Relaxed structures from a DFT study of these cases:
- a 2-atom Rh cluster on α-cristobalite SiO2(101) with 4.9 F per nm²
- a single Rh adatom on α-cristobalite SiO2(101) with 4.9 F per nm²
- a 3-atom Rh cluster on α-cristobalite SiO2(101) with 4.9 F per nm²
- a 4-atom Rh cluster on α-cristobalite SiO2(101) with 4.9 F per nm²
- a 5-atom Rh cluster on α-cristobalite SiO2(101) with 4.9 F per nm²
- a 6-atom Rh cluster on α-cristobalite SiO2(101) with 4.9 F per nm²

They can include metastable forms and reference structures, such as a clean host or a free molecule. Learned potentials proposed many of the starting structures, and made any amorphous part.

A slab (F8H8O56Rh3Si32, net moment 3 μB), relaxed in r2SCAN+rVV10 with the first 40 atoms held:
107
Lattice="12.8567 0 0 -2.0524 12.6918 0 0 0 26.7" pbc="T T F"
H 7.08 2.814 2
H 3.353 5.987 2
H -0.375 9.16 2
H 8.755 12.333 2
H 1.73 0.184 2.474
H 10.859 3.357 2.474
H 7.132 6.53 2.474
H 3.405 9.703 2.474
O 5.86 1.102 3.332
O 2.133 4.275 3.332
O 11.262 7.448 3.332
O 7.535 10.621 3.332
Si 6.589 2.542 3.355
Si 2.862 5.715 3.355
Si -0.866 8.888 3.355
Si 8.264 12.061 3.355
Si 2.254 0.294 3.843
O 9.267 0.518 3.774
Si 11.383 3.467 3.843
O 5.539 3.691 3.774
Si 7.656 6.64 3.843
O 1.812 6.864 3.774
Si 3.929 9.813 3.843
O 10.941 10.037 3.774
O 0 2.816 3.898
O 9.129 5.989 3.898
O 5.402 9.162 3.898
O 1.675 12.335 3.898
Si 5.232 0.017 4.345
O 2.383 1.84 4.29
Si 1.505 3.19 4.345
O 11.512 5.013 4.29
Si 10.634 6.363 4.345
O 7.785 8.186 4.29
Si 6.907 9.536 4.345
O 4.058 11.359 4.29
O 7.806 2.578 4.414
O 4.078 5.75 4.414
O 0.351 8.923 4.414
O 9.48 12.096 4.414
Si 9.103 1.72 4.843
Si 5.376 4.891 4.849
Si 1.649 8.064 4.846
Si 10.779 11.237 4.846
O 10.409 2.673 4.868
O 6.681 5.846 4.865
O 2.953 9.02 4.867
O -0.774 12.193 4.867
O 5.253 0.654 5.829
O 1.54 3.827 5.829
O 10.666 6.985 5.836
O 6.934 10.169 5.833
O 8.901 1.126 6.329
O 5.174 4.304 6.336
O 1.449 7.467 6.331
O 10.585 10.639 6.332
Si 4.733 0.354 7.327
O 0.308 2.082 7.319
Si 1.02 3.533 7.326
O 9.442 5.232 7.337
Si 10.144 6.688 7.333
O 5.692 8.413 7.306
Si 6.407 9.861 7.328
O 1.953 11.603 7.317
O 11.033 0.609 7.816
Si 9.549 1.235 7.805
O 3.684 1.487 7.785
O 7.289 3.799 7.826
Si 5.805 4.434 7.823
O -0.045 4.666 7.757
Si 2.082 7.604 7.814
O 9.081 7.82 7.765
Si -1.645 10.772 7.817
O 5.339 10.98 7.784
O 3.556 6.949 7.855
O -0.17 10.118 7.868
O 2.225 9.154 8.244
O 5.982 0.387 8.346
Si 12.527 0.971 8.292
O 9.665 2.778 8.28
Si 8.784 4.124 8.303
O 5.949 5.982 8.264
Si 5.058 7.316 8.3
Si 1.335 10.49 8.302
O -1.499 12.321 8.251
O 2.245 3.587 8.368
O 11.373 6.751 8.377
O 7.637 9.906 8.371
O 8.625 0.387 8.81
Si 3.529 2.719 8.82
O 4.834 3.65 8.831
Si -0.194 5.887 8.803
O 1.119 6.815 8.834
Si 8.93 9.05 8.802
O 10.24 9.981 8.827
Si 5.211 12.231 8.8
F 12.512 1.538 9.758
F 8.846 4.718 9.775
F 5.066 7.907 9.758
F 1.362 11.058 9.769
F -0.416 5.32 10.247
F 8.711 8.49 10.249
F 3.254 2.173 10.261
F 4.978 11.636 10.254
Rh 8.001 2.712 11.147
Rh 6.543 0.94 11.669
Rh 5.942 3.138 12.185

A slab (F8H8O56Rh3Si32, net moment 3 μB), relaxed in r2SCAN+rVV10 with the first 40 atoms held:
107
Lattice="12.8567 0 0 -2.0524 12.6918 0 0 0 26.7" pbc="T T F"
H 7.08 2.814 2
H 3.353 5.987 2
H -0.375 9.16 2
H 8.755 12.333 2
H 1.73 0.184 2.474
H 10.859 3.357 2.474
H 7.132 6.53 2.474
H 3.405 9.703 2.474
O 5.86 1.102 3.332
O 2.133 4.275 3.332
O 11.262 7.448 3.332
O 7.535 10.621 3.332
Si 6.589 2.542 3.355
Si 2.862 5.715 3.355
Si -0.866 8.888 3.355
Si 8.264 12.061 3.355
Si 2.254 0.294 3.843
O 9.267 0.518 3.774
Si 11.383 3.467 3.843
O 5.539 3.691 3.774
Si 7.656 6.64 3.843
O 1.812 6.864 3.774
Si 3.929 9.813 3.843
O 10.941 10.037 3.774
O 0 2.816 3.898
O 9.129 5.989 3.898
O 5.402 9.162 3.898
O 1.675 12.335 3.898
Si 5.232 0.017 4.345
O 2.383 1.84 4.29
Si 1.505 3.19 4.345
O 11.512 5.013 4.29
Si 10.634 6.363 4.345
O 7.785 8.186 4.29
Si 6.907 9.536 4.345
O 4.058 11.359 4.29
O 7.806 2.578 4.414
O 4.078 5.75 4.414
O 0.351 8.923 4.414
O 9.48 12.096 4.414
Si 9.103 1.718 4.849
Si 5.375 4.891 4.846
Si 1.649 8.064 4.846
Si 10.778 11.238 4.846
O 10.407 2.673 4.867
O 6.68 5.847 4.866
O 2.953 9.021 4.867
O -0.771 12.188 4.866
O 5.254 0.645 5.833
O 1.555 3.853 5.817
O 10.673 6.986 5.834
O 6.941 10.17 5.831
O 8.897 1.135 6.343
O 5.175 4.297 6.332
O 1.444 7.471 6.331
O 10.576 10.649 6.338
O 0.291 2.095 7.231
Si 4.722 0.388 7.332
Si 0.993 3.545 7.299
O 9.343 5.322 7.349
Si 10.122 6.738 7.329
O 5.632 8.462 7.31
Si 6.386 9.888 7.317
O 1.951 11.634 7.374
O 3.679 1.54 7.749
O -0.07 4.684 7.724
O 9.119 7.941 7.712
O 5.342 11.053 7.724
O 11.035 0.675 7.821
Si 9.557 1.303 7.813
Si 5.784 4.459 7.822
Si 2.057 7.612 7.821
Si -1.649 10.832 7.814
O 7.252 3.794 7.894
O 3.531 6.958 7.879
O -0.19 10.15 7.888
O 9.653 2.853 8.239
O 5.939 6.015 8.227
O 2.2 9.165 8.245
O -1.482 12.383 8.216
Si 12.535 1.034 8.295
Si 8.754 4.184 8.324
Si 5.035 7.342 8.302
Si 1.319 10.505 8.332
O 5.971 0.459 8.359
O 2.2 3.597 8.371
O 11.338 6.754 8.387
O 7.594 9.928 8.383
O 8.59 0.48 8.838
Si 3.498 2.753 8.804
O 4.799 3.698 8.842
Si -0.223 5.886 8.794
O 1.082 6.827 8.831
Si 8.907 9.107 8.81
Si 5.192 12.266 8.77
O 10.22 10.069 8.862
F -0.208 1.751 9.684
F 8.78 4.729 9.797
F 5.067 7.912 9.766
F 1.333 11.041 9.81
F 3.288 2.168 10.24
F -0.433 5.299 10.229
F 8.729 8.441 10.215
F 4.983 11.712 10.225
Rh 9.859 11.397 10.878
Rh 7.787 12.56 10.886
Rh 11.31 0.029 12.698

A slab (F8H8O56Rh3Si32, net moment 1 μB), relaxed in r2SCAN+rVV10 with the first 40 atoms held:
107
Lattice="12.8567 0 0 -2.0524 12.6918 0 0 0 26.7" pbc="T T F"
H 7.08 2.814 2
H 3.353 5.987 2
H -0.375 9.16 2
H 8.755 12.333 2
H 1.73 0.184 2.474
H 10.859 3.357 2.474
H 7.132 6.53 2.474
H 3.405 9.703 2.474
O 5.86 1.102 3.332
O 2.133 4.275 3.332
O 11.262 7.448 3.332
O 7.535 10.621 3.332
Si 6.589 2.542 3.355
Si 2.862 5.715 3.355
Si -0.866 8.888 3.355
Si 8.264 12.061 3.355
Si 2.254 0.294 3.843
O 9.267 0.518 3.774
Si 11.383 3.467 3.843
O 5.539 3.691 3.774
Si 7.656 6.64 3.843
O 1.812 6.864 3.774
Si 3.929 9.813 3.843
O 10.941 10.037 3.774
O 0 2.816 3.898
O 9.129 5.989 3.898
O 5.402 9.162 3.898
O 1.675 12.335 3.898
Si 5.232 0.017 4.345
O 2.383 1.84 4.29
Si 1.505 3.19 4.345
O 11.512 5.013 4.29
Si 10.634 6.363 4.345
O 7.785 8.186 4.29
Si 6.907 9.536 4.345
O 4.058 11.359 4.29
O 7.806 2.578 4.414
O 4.078 5.75 4.414
O 0.351 8.923 4.414
O 9.48 12.096 4.414
Si 9.103 1.719 4.847
Si 1.649 8.067 4.842
Si 10.779 11.238 4.84
O 10.409 2.673 4.868
Si 5.373 4.888 4.851
O 6.683 5.837 4.862
O 2.947 9.027 4.865
O -0.774 12.195 4.867
O 5.271 0.672 5.821
O 1.555 3.823 5.831
O 10.645 6.983 5.845
O 6.947 10.175 5.831
O 8.92 1.119 6.338
O 5.174 4.227 6.306
O 1.421 7.51 6.34
O 10.6 10.631 6.324
Si 4.757 0.337 7.305
O 0.299 2.1 7.323
Si 1.051 3.528 7.331
O 5.821 8.351 7.332
Si 6.474 9.803 7.334
O 2.024 11.564 7.265
Si 10.22 6.717 7.381
O 9.533 5.258 7.459
O 3.699 6.976 7.582
Si 2.234 7.57 7.741
Si 9.557 1.242 7.82
O 3.665 1.413 7.792
O 7.321 3.785 7.782
Si 5.818 4.405 7.782
O 0.019 4.674 7.791
O -0.123 10.119 7.822
Si -1.599 10.787 7.789
O 5.363 10.912 7.806
O 11.039 0.603 7.862
O 9.179 7.833 7.898
O 5.898 5.915 8.234
O 2.3 9.148 8.247
O -1.444 12.343 8.196
O 6.002 0.379 8.332
Si 12.548 0.969 8.289
O 9.669 2.779 8.293
Si 8.79 4.131 8.335
O 11.531 6.825 8.331
O 7.733 9.979 8.344
Si 1.375 10.479 8.252
O 2.289 3.554 8.367
Si 5.128 7.354 8.491
O 8.603 0.405 8.827
Si 3.565 2.671 8.8
O 4.911 3.535 8.809
Si -0.069 5.934 8.791
O 1.316 6.769 8.825
O 10.321 10.031 8.843
Si 5.227 12.198 8.763
Si 8.992 9.116 8.856
F 6.64 7.688 9.613
F 1.42 11.053 9.722
F 12.576 1.504 9.769
F 8.716 4.629 9.826
Rh 4.06 9.132 9.775
F 4.914 11.633 10.215
F 3.326 2.148 10.262
F -0.304 5.428 10.26
F 8.839 8.725 10.373
Rh 3.805 6.91 10.544
Rh 5.706 8.174 11.314

A slab (F8H8O56Rh3Si32, net moment 1 μB), relaxed in r2SCAN+rVV10 with the first 40 atoms held:
107
Lattice="12.8567 0 0 -2.0524 12.6918 0 0 0 26.7" pbc="T T F"
H 7.08 2.814 2
H 3.353 5.987 2
H -0.375 9.16 2
H 8.755 12.333 2
H 1.73 0.184 2.474
H 10.859 3.357 2.474
H 7.132 6.53 2.474
H 3.405 9.703 2.474
O 5.86 1.102 3.332
O 2.133 4.275 3.332
O 11.262 7.448 3.332
O 7.535 10.621 3.332
Si 6.589 2.542 3.355
Si 2.862 5.715 3.355
Si -0.866 8.888 3.355
Si 8.264 12.061 3.355
Si 2.254 0.294 3.843
O 9.267 0.518 3.774
Si 11.383 3.467 3.843
O 5.539 3.691 3.774
Si 7.656 6.64 3.843
O 1.812 6.864 3.774
Si 3.929 9.813 3.843
O 10.941 10.037 3.774
O 0 2.816 3.898
O 9.129 5.989 3.898
O 5.402 9.162 3.898
O 1.675 12.335 3.898
Si 5.232 0.017 4.345
O 2.383 1.84 4.29
Si 1.505 3.19 4.345
O 11.512 5.013 4.29
Si 10.634 6.363 4.345
O 7.785 8.186 4.29
Si 6.907 9.536 4.345
O 4.058 11.359 4.29
O 7.806 2.578 4.414
O 4.078 5.75 4.414
O 0.351 8.923 4.414
O 9.48 12.096 4.414
Si 9.102 1.721 4.84
Si 5.369 4.89 4.842
Si 1.651 8.066 4.843
Si 10.78 11.237 4.849
O 10.405 2.675 4.866
O 6.679 5.841 4.866
O 2.954 9.021 4.864
O -0.774 12.191 4.864
O 5.328 0.642 5.828
O 1.539 3.813 5.832
O 10.651 6.97 5.844
O 6.94 10.175 5.832
O 8.877 1.139 6.328
O 5.114 4.299 6.318
O 1.458 7.497 6.34
O 10.603 10.63 6.335
Si 4.68 0.484 7.292
Si 10.101 6.738 7.341
O 5.642 8.469 7.314
Si 6.385 9.898 7.316
O 1.83 11.764 7.31
O 0.216 2.227 7.427
Si 1.05 3.617 7.364
O 9.33 5.32 7.403
O 3.792 1.75 7.625
O 0.021 4.83 7.702
O 9.063 7.914 7.72
O 5.327 11.048 7.736
O 10.988 0.675 7.837
Si 9.516 1.303 7.802
O 7.206 3.775 7.815
Si 5.728 4.449 7.793
Si 2.058 7.716 7.825
Si -1.686 10.84 7.838
O 3.516 7.034 7.939
O -0.205 10.206 7.986
O 9.612 2.853 8.248
O 5.926 6.012 8.188
O 2.223 9.289 8.17
O -1.584 12.39 8.22
Si 8.688 4.162 8.306
Si 5.046 7.35 8.305
Si 1.315 10.612 8.303
O 5.888 0.393 8.414
Si 12.482 1.058 8.351
O 2.269 3.698 8.398
O 11.311 6.792 8.405
O 7.584 9.953 8.393
O 8.533 0.513 8.817
Si -0.196 5.993 8.787
Si 8.896 9.107 8.793
O 10.187 10.056 8.847
Si 5.187 12.265 8.771
O 4.773 3.739 8.889
O 1.048 7.014 8.864
Si 3.299 2.54 9.033
F 2.097 1.42 9.386
F 12.325 1.523 9.846
F 8.585 4.651 9.808
F 5.15 7.892 9.781
F 1.48 11.165 9.779
F -0.378 5.378 10.222
F 8.683 8.502 10.225
F 4.935 11.741 10.241
Rh 4.953 1.14 10.463
Rh 5.705 3.461 10.652
Rh 3.488 2.779 11.353

A slab (F8H8O56Rh3Si32, net moment 3 μB), relaxed in r2SCAN+rVV10 with the first 40 atoms held:
107
Lattice="12.8567 0 0 -2.0524 12.6918 0 0 0 26.7" pbc="T T F"
H 7.08 2.814 2
H 3.353 5.987 2
H -0.375 9.16 2
H 8.755 12.333 2
H 1.73 0.184 2.474
H 10.859 3.357 2.474
H 7.132 6.53 2.474
H 3.405 9.703 2.474
O 5.86 1.102 3.332
O 2.133 4.275 3.332
O 11.262 7.448 3.332
O 7.535 10.621 3.332
Si 6.589 2.542 3.355
Si 2.862 5.715 3.355
Si -0.866 8.888 3.355
Si 8.264 12.061 3.355
Si 2.254 0.294 3.843
O 9.267 0.518 3.774
Si 11.383 3.467 3.843
O 5.539 3.691 3.774
Si 7.656 6.64 3.843
O 1.812 6.864 3.774
Si 3.929 9.813 3.843
O 10.941 10.037 3.774
O 0 2.816 3.898
O 9.129 5.989 3.898
O 5.402 9.162 3.898
O 1.675 12.335 3.898
Si 5.232 0.017 4.345
O 2.383 1.84 4.29
Si 1.505 3.19 4.345
O 11.512 5.013 4.29
Si 10.634 6.363 4.345
O 7.785 8.186 4.29
Si 6.907 9.536 4.345
O 4.058 11.359 4.29
O 7.806 2.578 4.414
O 4.078 5.75 4.414
O 0.351 8.923 4.414
O 9.48 12.096 4.414
Si 9.103 1.719 4.847
Si 5.376 4.892 4.846
Si 1.649 8.064 4.846
Si 10.778 11.236 4.849
O 10.409 2.672 4.867
O 6.68 5.846 4.866
O 2.953 9.02 4.866
O -0.774 12.191 4.865
O 5.26 0.646 5.834
O 1.55 3.841 5.823
O 10.659 6.991 5.834
O 6.941 10.164 5.832
O 8.898 1.139 6.342
O 5.173 4.296 6.331
O 1.445 7.469 6.33
O 10.577 10.647 6.335
Si 4.709 0.367 7.323
O 0.283 2.089 7.257
Si 0.992 3.541 7.306
O 9.361 5.285 7.321
Si 10.104 6.722 7.326
O 5.631 8.446 7.303
Si 6.392 9.87 7.319
O 1.937 11.615 7.333
O 3.666 1.518 7.747
O -0.072 4.676 7.73
O 9.065 7.878 7.74
O 5.34 11.035 7.717
O 11.016 0.665 7.846
Si 9.539 1.299 7.819
Si 5.782 4.448 7.822
Si 2.055 7.609 7.821
Si -1.668 10.784 7.829
O 7.252 3.785 7.89
O 3.526 6.95 7.883
O -0.191 10.133 7.879
O 5.928 6.001 8.238
O 2.202 9.161 8.247
O -1.504 12.345 8.227
Si 12.529 0.993 8.271
O 9.649 2.842 8.261
Si 8.753 4.178 8.318
Si 5.032 7.333 8.303
Si 1.312 10.499 8.315
O 5.942 0.418 8.371
O 2.198 3.58 8.377
O 11.327 6.742 8.38
O 7.591 9.905 8.387
O 8.561 0.483 8.832
Si 3.498 2.732 8.8
O 4.801 3.672 8.836
Si -0.232 5.886 8.791
O 1.075 6.824 8.827
Si 8.904 9.076 8.826
O 10.222 9.992 8.831
Si 5.182 12.245 8.76
F -0.194 1.676 9.704
F 8.778 4.75 9.78
F 5.064 7.911 9.763
F 1.347 11.067 9.78
F 3.28 2.149 10.238
F -0.438 5.294 10.226
F 8.694 8.429 10.235
F 5.008 11.677 10.222
Rh 7.583 12.184 10.851
Rh 11.834 0.14 11.407
Rh 8.787 11.022 12.489

A slab (F8H8O56Rh3Si32, net moment 3 μB), relaxed in r2SCAN+rVV10 with the first 40 atoms held:
107
Lattice="12.8567 0 0 -2.0524 12.6918 0 0 0 26.7" pbc="T T F"
H 7.08 2.814 2
H 3.353 5.987 2
H -0.375 9.16 2
H 8.755 12.333 2
H 1.73 0.184 2.474
H 10.859 3.357 2.474
H 7.132 6.53 2.474
H 3.405 9.703 2.474
O 5.86 1.102 3.332
O 2.133 4.275 3.332
O 11.262 7.448 3.332
O 7.535 10.621 3.332
Si 6.589 2.542 3.355
Si 2.862 5.715 3.355
Si -0.866 8.888 3.355
Si 8.264 12.061 3.355
Si 2.254 0.294 3.843
O 9.267 0.518 3.774
Si 11.383 3.467 3.843
O 5.539 3.691 3.774
Si 7.656 6.64 3.843
O 1.812 6.864 3.774
Si 3.929 9.813 3.843
O 10.941 10.037 3.774
O 0 2.816 3.898
O 9.129 5.989 3.898
O 5.402 9.162 3.898
O 1.675 12.335 3.898
Si 5.232 0.017 4.345
O 2.383 1.84 4.29
Si 1.505 3.19 4.345
O 11.512 5.013 4.29
Si 10.634 6.363 4.345
O 7.785 8.186 4.29
Si 6.907 9.536 4.345
O 4.058 11.359 4.29
O 7.806 2.578 4.414
O 4.078 5.75 4.414
O 0.351 8.923 4.414
O 9.48 12.096 4.414
Si 9.103 1.718 4.846
Si 5.376 4.891 4.846
Si 1.649 8.066 4.845
Si 10.777 11.238 4.848
O 10.407 2.673 4.865
O 6.679 5.848 4.866
O 2.956 9.015 4.866
O -0.775 12.192 4.866
O 5.279 0.674 5.82
O 1.545 3.813 5.834
O 10.669 6.995 5.832
O 6.931 10.165 5.833
O 8.901 1.125 6.332
O 5.171 4.299 6.331
O 1.443 7.481 6.337
O 10.57 10.653 6.341
O 1.988 11.586 7.237
Si 4.728 0.353 7.303
O 0.229 2.128 7.336
Si 0.997 3.551 7.328
O 9.377 5.267 7.303
Si 10.123 6.698 7.319
Si 6.406 9.892 7.331
O 5.698 8.44 7.362
O 3.657 1.482 7.736
O -0.012 4.743 7.721
O 9.071 7.852 7.737
Si 9.514 1.274 7.822
Si 5.786 4.427 7.821
Si 2.08 7.642 7.811
O -0.144 10.19 7.813
Si -1.624 10.811 7.811
O 5.355 11.031 7.762
O 10.985 0.614 7.883
O 7.263 3.779 7.87
O 3.545 6.973 7.867
O 9.663 2.827 8.242
Si 12.485 1.002 8.319
Si 8.766 4.158 8.3
O 5.924 5.977 8.26
Si 5.051 7.323 8.324
O 2.233 9.187 8.251
Si 1.352 10.541 8.3
O -1.532 12.357 8.251
O 5.94 0.409 8.368
O 2.216 3.562 8.383
O 11.332 6.739 8.381
O 7.658 9.962 8.354
O 8.538 0.499 8.838
Si 3.509 2.693 8.795
O 4.817 3.629 8.824
Si -0.218 5.912 8.821
Si 8.927 9.074 8.772
O 10.277 9.973 8.833
Si 5.18 12.252 8.807
O 1.105 6.861 8.854
F 1.448 11.268 9.686
F 12.506 1.56 9.787
F 8.791 4.74 9.759
F 5.051 7.875 9.796
F 3.298 2.118 10.235
F -0.406 5.237 10.218
F 8.714 8.536 10.232
F 4.966 11.679 10.247
Rh 0.772 8.243 10.819
Rh -1.362 9.287 10.884
Rh 0.009 9.251 12.779

A slab (F8H8O56Rh3Si32, net moment 1 μB), relaxed in r2SCAN+rVV10 with the first 40 atoms held:
107
Lattice="12.8567 0 0 -2.0524 12.6918 0 0 0 26.7" pbc="T T F"
H 7.08 2.814 2
H 3.353 5.987 2
H -0.375 9.16 2
H 8.755 12.333 2
H 1.73 0.184 2.474
H 10.859 3.357 2.474
H 7.132 6.53 2.474
H 3.405 9.703 2.474
O 5.86 1.102 3.332
O 2.133 4.275 3.332
O 11.262 7.448 3.332
O 7.535 10.621 3.332
Si 6.589 2.542 3.355
Si 2.862 5.715 3.355
Si -0.866 8.888 3.355
Si 8.264 12.061 3.355
Si 2.254 0.294 3.843
O 9.267 0.518 3.774
Si 11.383 3.467 3.843
O 5.539 3.691 3.774
Si 7.656 6.64 3.843
O 1.812 6.864 3.774
Si 3.929 9.813 3.843
O 10.941 10.037 3.774
O 0 2.816 3.898
O 9.129 5.989 3.898
O 5.402 9.162 3.898
O 1.675 12.335 3.898
Si 5.232 0.017 4.345
O 2.383 1.84 4.29
Si 1.505 3.19 4.345
O 11.512 5.013 4.29
Si 10.634 6.363 4.345
O 7.785 8.186 4.29
Si 6.907 9.536 4.345
O 4.058 11.359 4.29
O 7.806 2.578 4.414
O 4.078 5.75 4.414
O 0.351 8.923 4.414
O 9.48 12.096 4.414
Si 9.107 1.722 4.845
Si 5.378 4.891 4.846
Si 1.648 8.066 4.847
Si 10.776 11.238 4.85
O 10.405 2.682 4.865
O 6.68 5.848 4.868
O 2.954 9.019 4.867
O -0.77 12.185 4.86
O 5.26 0.647 5.836
O 1.539 3.841 5.817
O 10.648 6.995 5.834
O 6.931 10.162 5.833
O 8.898 1.175 6.347
O 5.21 4.286 6.34
O 1.456 7.474 6.339
O 10.569 10.618 6.319
Si 4.775 0.346 7.344
O 0.355 2.016 7.283
Si 0.996 3.477 7.292
O 9.407 5.253 7.325
Si 10.113 6.714 7.326
O 5.68 8.441 7.345
Si 6.426 9.879 7.337
O 2.029 11.583 7.365
O 11.089 0.614 7.725
O -0.084 4.617 7.715
Si 9.622 1.238 7.795
O 3.7 1.469 7.802
Si 5.824 4.431 7.829
Si 2.076 7.593 7.827
O 9.06 7.827 7.797
O -0.156 10.135 7.794
Si -1.645 10.786 7.797
O 5.383 11.029 7.776
O 7.3 3.771 7.924
O 3.556 6.951 7.878
O -1.505 12.318 8.228
O 9.745 2.814 8.293
O 2.259 3.631 8.306
Si 8.812 4.141 8.315
O 5.949 5.98 8.258
Si 5.06 7.322 8.317
O 2.189 9.129 8.307
Si 1.32 10.486 8.306
O 6.019 0.439 8.366
O 11.361 6.735 8.356
O 7.658 9.921 8.364
Si 12.542 1.022 8.465
Si -0.212 5.855 8.734
O 8.628 0.494 8.825
Si 3.516 2.747 8.754
O 4.849 3.636 8.845
O 1.111 6.753 8.822
Si 8.946 9.082 8.831
O 10.308 9.922 8.809
Si 5.26 12.266 8.805
F 8.901 4.684 9.795
F 5.072 7.865 9.792
F 1.281 11.065 9.773
Rh 11.609 2.761 9.949
F 3.172 2.234 10.231
F -0.489 5.214 10.166
F 8.721 8.501 10.268
F 5.019 11.733 10.259
Rh 0.766 1.575 10.51
F 8.68 11.567 10.503
Rh 11.489 0.571 10.897

A slab (F8H8O56Rh3Si32, net moment 1 μB), relaxed in PBEsol with the first 40 atoms held:
107
Lattice="12.8567 0 0 -2.0524 12.6918 0 0 0 26.7" pbc="T T F"
H 7.08 2.814 2
H 3.353 5.987 2
H -0.375 9.16 2
H 8.755 12.333 2
H 1.73 0.184 2.474
H 10.859 3.357 2.474
H 7.132 6.53 2.474
H 3.405 9.703 2.474
O 5.86 1.102 3.332
O 2.133 4.275 3.332
O 11.262 7.448 3.332
O 7.535 10.621 3.332
Si 6.589 2.542 3.355
Si 2.862 5.715 3.355
Si -0.866 8.888 3.355
Si 8.264 12.061 3.355
Si 2.254 0.294 3.843
O 9.267 0.518 3.774
Si 11.383 3.467 3.843
O 5.539 3.691 3.774
Si 7.656 6.64 3.843
O 1.812 6.864 3.774
Si 3.929 9.813 3.843
O 10.941 10.037 3.774
O 0 2.816 3.898
O 9.129 5.989 3.898
O 5.402 9.162 3.898
O 1.675 12.335 3.898
Si 5.232 0.017 4.345
O 2.383 1.84 4.29
Si 1.505 3.19 4.345
O 11.512 5.013 4.29
Si 10.634 6.363 4.345
O 7.785 8.186 4.29
Si 6.907 9.536 4.345
O 4.058 11.359 4.29
O 7.806 2.578 4.414
O 4.078 5.75 4.414
O 0.351 8.923 4.414
O 9.48 12.096 4.414
Si 9.106 1.718 4.86
O 10.415 2.675 4.885
Si 5.377 4.889 4.866
O 6.691 5.84 4.878
Si 1.648 8.063 4.856
O 2.951 9.028 4.881
Si 10.78 11.237 4.853
O -0.768 12.194 4.884
O 5.292 0.694 5.821
O 1.56 3.813 5.845
O 10.662 6.97 5.858
O 6.947 10.146 5.854
O 5.187 4.253 6.342
O 10.573 10.646 6.348
O 8.921 1.126 6.362
O 1.401 7.502 6.36
O 1.992 11.593 7.22
Si 4.763 0.35 7.304
O 0.305 2.125 7.402
Si 1.085 3.541 7.365
Si 10.29 6.735 7.418
O 3.764 7.028 7.421
Si 6.516 9.784 7.382
O 5.936 8.304 7.462
O 9.636 5.264 7.576
Si 2.303 7.6 7.719
O 3.66 1.419 7.8
O 7.363 3.858 7.797
Si 5.834 4.424 7.828
O 0.064 4.708 7.827
O -0.133 10.117 7.803
Si -1.603 10.808 7.812
O 5.372 10.877 7.84
O 11.043 0.6 7.897
Si 9.553 1.242 7.855
O 9.231 7.85 7.92
O 2.316 9.2 8.172
Si 1.361 10.513 8.227
O -1.423 12.362 8.233
O 11.632 6.902 8.338
O 5.999 0.356 8.35
Si 12.546 0.979 8.354
O 9.673 2.772 8.361
O 2.339 3.59 8.393
Si 8.823 4.149 8.415
O 5.85 5.912 8.368
O 7.783 10.009 8.381
Si 5.059 7.359 8.546
Si 3.595 2.666 8.832
O 4.975 3.482 8.845
Si 0.002 5.974 8.823
Si 5.226 12.171 8.796
O 8.602 0.39 8.863
O 1.436 6.773 8.869
Si 9.032 9.124 8.899
O 10.356 10.054 8.912
Rh 3.943 9.157 9.724
F 1.404 11.073 9.71
F 12.557 1.482 9.853
F 8.721 4.611 9.923
F 6.445 7.64 9.906
F 3.33 2.139 10.296
F -0.238 5.505 10.312
Rh 3.378 6.953 10.315
F 4.904 11.609 10.255
F 8.85 8.677 10.4
Rh 5.269 8.004 11.408
